Relaxed surfaces of RbFe2P2 (I4/mmm)

Miller indices refer to the conventional cell with roughly a = 3.8 Å, c = 13.6 Å. A slab's termination, or an adsorbate's site, needn't be the most stable one. Unless it was free, the lattice is the bulk crystal's, which may come from another functional.

A (001) slab (16 Fe, 16 P and 8 Rb atoms), relaxed in r2SCAN:
40
Lattice="5.5023 0 0 0 10.7678 0 0 0 29.8424" pbc="T T F"
Rb 2.751 2.694 8.286
Rb 2.751 8.078 8.286
P 2.751 0.001 10.141
P 2.751 5.385 10.141
P 0 2.693 10.174
P 0 8.077 10.174
Fe 1.372 1.314 11.422
Fe 4.13 1.314 11.422
Fe 1.372 4.073 11.421
Fe 4.13 4.073 11.421
Fe 1.372 6.697 11.422
Fe 4.13 6.697 11.422
Fe 1.372 9.457 11.421
Fe 4.13 9.457 11.421
P 0 0.001 12.693
P 2.751 2.693 12.657
P 0 5.385 12.693
P 2.751 8.077 12.657
Rb 0 2.692 14.889
Rb 0 8.076 14.889
Rb 2.751 0.002 14.953
Rb 2.751 5.386 14.953
P 2.751 2.693 17.149
P 2.751 8.076 17.149
P 0 0.001 17.185
P 0 5.385 17.185
Fe 1.379 1.38 18.421
Fe 4.123 1.38 18.421
Fe 1.379 4.005 18.421
Fe 4.124 4.005 18.421
Fe 1.379 6.764 18.421
Fe 4.123 6.764 18.421
Fe 1.379 9.389 18.421
Fe 4.124 9.389 18.421
P 2.751 0.001 19.668
P 0 2.693 19.701
P 2.751 5.385 19.668
P 0 8.076 19.701
Rb 0 0 21.556
Rb 0 5.384 21.556

A (001) slab (16 Fe, 16 P and 8 Rb atoms), relaxed in r2SCAN with the first 16 atoms held:
40
Lattice="5.5023 0 0 0 10.7678 0 0 0 27.7017" pbc="T T F"
Fe 1.376 1.316 11.482
Fe 4.127 1.316 11.482
Fe 1.376 4.069 11.481
Fe 4.127 4.069 11.481
Fe 1.376 6.7 11.482
Fe 4.127 6.7 11.482
Fe 1.376 9.453 11.481
Fe 4.127 9.453 11.481
P 0 0.001 12.75
P 2.751 2.692 12.72
P 0 5.385 12.75
P 2.751 8.076 12.72
Rb 2.751 0.002 15.013
Rb 0 2.692 14.952
Rb 2.751 5.386 15.013
Rb 0 8.076 14.952
Rb 0 0 8.229
Rb 0 5.384 8.229
Rb 2.751 2.692 8.281
Rb 2.751 8.076 8.281
P 2.751 0.001 10.181
P 0 2.692 10.218
P 2.751 5.385 10.181
P 0 8.076 10.218
P 0 0.002 17.21
P 2.751 2.694 17.235
P 0 5.386 17.21
P 2.751 8.078 17.235
Fe 1.38 1.342 18.42
Fe 4.122 1.342 18.42
Fe 1.38 4.046 18.42
Fe 4.122 4.046 18.42
Fe 1.38 6.726 18.42
Fe 4.122 6.726 18.42
Fe 1.38 9.43 18.42
Fe 4.122 9.43 18.42
P 2.751 0.002 19.604
P 0 2.694 19.552
P 2.751 5.386 19.604
P 0 8.078 19.552
